Relaxed crystal structures

HfTiSe3 (R3m), relaxed in r2SCAN+rVV10:
{"group": "R3m", "cell": {"a": 3.653, "c": 28.687}, "sites": [["Hf", "3a", 0, 0, 0], ["Ti", "3a", 0, 0, 0.1217], ["Se", "3a", 0, 0, 0.3938], ["Se", "3a", 0, 0, 0.6119], ["Se", "3a", 0, 0, 0.8365]]}

HfTiSe3 (R-3), relaxed in r2SCAN+rVV10:
{"group": "R-3", "cell": {"a": 6.404, "c": 18.169}, "sites": [["Ti", "3a", 0, 0, 0], ["Ti", "3b", 0, 0, 0.5], ["Hf", "6c", 0, 0, 0.1655], ["Se", "18f", 0.3351, 0.9944, 0.0793]]}

HfTiSe3 (R-3), relaxed in r2SCAN+rVV10:
{"group": "R-3", "cell": {"a": 6.553, "c": 18.149}, "sites": [["Hf", "6c", 0, 0, 0.3339], ["Ti", "6c", 0, 0, 0.1643], ["Se", "18f", 0.3287, -0.0016, 0.2488]]}

HfTiSe3 (P21/m), relaxed in r2SCAN+rVV10:
{"group": "P2_1/m", "cell": {"a": 6.536, "b": 3.676, "c": 9.307, "beta": 103.29}, "sites": [["Ti", "2e", 0.2908, 0.25, 0.0002], ["Hf", "2e", 0.1419, 0.25, 0.6623], ["Se", "2e", 0.5332, 0.25, 0.8224], ["Se", "2e", 0.9666, 0.25, 0.1516], ["Se", "2e", 0.7469, 0.25, 0.5075]]}

HfTiSe3 (C2/m), relaxed in r2SCAN+rVV10:
{"group": "C2/m", "cell": {"a": 19.287, "b": 3.714, "c": 6.199, "beta": 90.44}, "sites": [["Ti", "2a", 0, 0, 0], ["Ti", "2c", 0, 0, 0.5], ["Hf", "4i", 0.3333, 0, 0.5039], ["Se", "4i", 0.1108, 0, 0.2415], ["Se", "4i", 0.4448, 0, 0.2465], ["Se", "4i", 0.779, 0, 0.2498]]}

HfTiSe3 (P-31m), relaxed in r2SCAN+rVV10:
{"group": "P-31m", "cell": {"a": 6.417, "c": 6.117}, "sites": [["Ti", "1a", 0, 0, 0], ["Ti", "1b", 0, 0, 0.5], ["Hf", "2d", "1/3", "2/3", 0.5], ["Se", "6k", 0.3343, 0, 0.2419]]}

HfTiSe3 (Pnma), relaxed in r2SCAN+rVV10:
{"group": "Pnma", "cell": {"a": 6.16, "b": 3.707, "c": 19.247}, "sites": [["Hf", "4c", -0.0005, 0.25, 0.9164], ["Ti", "4c", -0.0128, 0.25, 0.2452], ["Se", "4c", 0.7572, 0.25, 0.3608], ["Se", "4c", 0.7672, 0.25, 0.6942], ["Se", "4c", 0.747, 0.25, 0.0286]]}

HfTiSe3 (C2/m), relaxed in r2SCAN+rVV10:
{"group": "C2/m", "cell": {"a": 19.31, "b": 3.721, "c": 8.857, "beta": 135.97}, "sites": [["Ti", "2a", 0, 0, 0], ["Ti", "2d", 0, 0.5, 0.5], ["Hf", "4i", 0.1572, 0, 0.5136], ["Se", "4i", 0.9655, 0, 0.2421], ["Se", "4i", 0.3038, 0, 0.2326], ["Se", "4i", 0.6415, 0, 0.2566]]}

HfTiSe3 (P21/m), relaxed in r2SCAN+rVV10:
{"group": "P2_1/m", "cell": {"a": 19.139, "b": 3.692, "c": 6.318, "beta": 90.02}, "sites": [["Ti", "2e", 0.0758, 0.25, 0.0016], ["Ti", "2e", 0.0829, 0.25, 0.5023], ["Hf", "2e", 0.4154, 0.25, 0.4959], ["Hf", "2e", 0.7537, 0.25, 0.5058], ["Se", "2e", 0.1903, 0.25, 0.2407], ["Se", "2e", 0.529, 0.25, 0.2515], ["Se", "2e", 0.8646, 0.25, 0.2424], ["Se", "2e", 0.972, 0.25, 0.7444], ["Se", "2e", 0.3015, 0.25, 0.7421], ["Se", "2e", 0.6412, 0.25, 0.7538]]}

HfTiSe3 (P3m1), relaxed in r2SCAN+rVV10:
{"group": "P3m1", "cell": {"a": 11.131, "c": 6.17}, "sites": [["Ti", "3d", 0.1067, 0.8933, 0], ["Ti", "3d", 0.1132, 0.8868, 0.5072], ["Hf", "3d", 0.444, 0.556, 0.4993], ["Hf", "3d", 0.7776, 0.2224, 0.4929], ["Se", "1a", 0, 0, 0.2587], ["Se", "1b", "1/3", "2/3", 0.2451], ["Se", "1c", "2/3", "1/3", 0.2402], ["Se", "6e", 0.3314, -0.0011, 0.242], ["Se", "3d", 0.2221, 0.7779, 0.7602], ["Se", "3d", 0.5548, 0.4452, 0.7476], ["Se", "3d", 0.888, 0.112, 0.7545]]}

HfTiSe3 (P-31c), relaxed in r2SCAN+rVV10:
{"group": "P-31c", "cell": {"a": 6.4, "c": 12.132}, "sites": [["Ti", "2c", "1/3", "2/3", 0.25], ["Ti", "2b", 0, 0, 0], ["Hf", "4f", "1/3", "2/3", 0.0019], ["Se", "12i", 0.3284, 0.0021, 0.1311]]}

HfTiSe3 (Pnma), no spin, relaxed in r2SCAN+rVV10:
{"group": "Pnma", "cell": {"a": 6.058, "b": 3.667, "c": 19.2}, "sites": [["Hf", "4c", 0.0022, 0.25, 0.9181], ["Ti", "4c", -0.0118, 0.25, 0.243], ["Se", "4c", 0.7613, 0.25, 0.3601], ["Se", "4c", 0.7729, 0.25, 0.6926], ["Se", "4c", 0.7369, 0.25, 0.0277]]}

HfTiSe3 (Pbcn), relaxed in r2SCAN+rVV10:
{"group": "Pbcn", "cell": {"a": 6.187, "b": 22.143, "c": 6.423}, "sites": [["Hf", "4c", 0, 0.0416, 0.25], ["Hf", "4c", 0, 0.874, 0.25], ["Ti", "4c", 0, 0.2057, 0.25], ["Ti", "4c", 0, 0.7134, 0.25], ["Se", "8d", 0.2528, 0.0424, 0.5819], ["Se", "8d", 0.2595, 0.1261, 0.0825], ["Se", "8d", 0.2599, 0.2077, 0.5821]]}

HfTiSe3 (P-1), relaxed in r2SCAN+rVV10:
{"group": "P-1", "cell": {"a": 6.47, "b": 7.226, "c": 11.004, "alpha": 75.37, "beta": 90, "gamma": 62.91}, "sites": [["Hf", "2i", 0.2375, 0.0009, 0.0876], ["Hf", "2i", 0.2505, 0.9854, 0.7437], ["Ti", "2i", -0.0019, 0.4995, 0.3413], ["Ti", "2i", 0.2241, 0.0036, 0.42], ["Se", "2i", 0.21, 0.7426, 0.2972], ["Se", "2i", 0.2147, 0.7397, 0.96], ["Se", "2i", 0.2194, 0.7296, 0.6226], ["Se", "2i", 0.2814, 0.256, 0.2104], ["Se", "2i", 0.2932, 0.2459, 0.8735], ["Se", "2i", 0.3048, 0.2447, 0.5391]]}
